Relaxed crystal structures

ScV2O6 (P1), relaxed in r2SCAN+U:
{"group": "P1", "cell": {"a": 4.644, "b": 4.656, "c": 8.948, "alpha": 90.7, "beta": 89.92, "gamma": 92.16}, "sites": [["Sc", "1a", 0, 0, 0], ["Sc", "1a", 0.4889, 0.5065, 0.489], ["V", "1a", -0.0376, 0.0373, 0.3368], ["V", "1a", 1.026, 0.9444, 0.6755], ["V", "1a", 0.5366, 0.4522, 0.8253], ["V", "1a", 0.4703, 0.5258, 0.1568], ["O", "1a", 0.3415, 0.2867, -0.0046], ["O", "1a", 0.6941, 0.671, -0.013], ["O", "1a", 0.8166, 0.1924, 0.4896], ["O", "1a", 0.1907, 0.8309, 0.5049], ["O", "1a", 0.2971, 0.2826, 0.3176], ["O", "1a", 0.7213, 0.7104, 0.3205], ["O", "1a", 0.3209, 0.2974, 0.6794], ["O", "1a", 0.7311, 0.6922, 0.669], ["O", "1a", 0.8265, 0.1802, 0.8107], ["O", "1a", 0.2122, 0.7928, 0.8137], ["O", "1a", 0.8124, 0.1942, 0.1837], ["O", "1a", 0.2165, 0.7795, 0.1689]]}

SnV6O12 (P-1), relaxed in r2SCAN+U:
{"group": "P-1", "cell": {"a": 6.055, "b": 5.73, "c": 5.87, "alpha": 99.02, "beta": 99.98, "gamma": 100.72}, "sites": [["Sn", "1a", 0, 0, 0], ["V", "2i", 0.6643, 0.4037, 0.8343], ["V", "2i", 0.8586, 0.695, 0.392], ["V", "2i", 0.3954, 0.8645, 0.6839], ["O", "2i", 0.8709, 0.6632, 0.0468], ["O", "2i", 0.0704, 0.9228, 0.6763], ["O", "2i", 0.6796, 0.0923, 0.9048], ["O", "2i", 0.4153, 0.1784, 0.5564], ["O", "2i", 0.5608, 0.4237, 0.1864], ["O", "2i", 0.1774, 0.58, 0.4116]]}
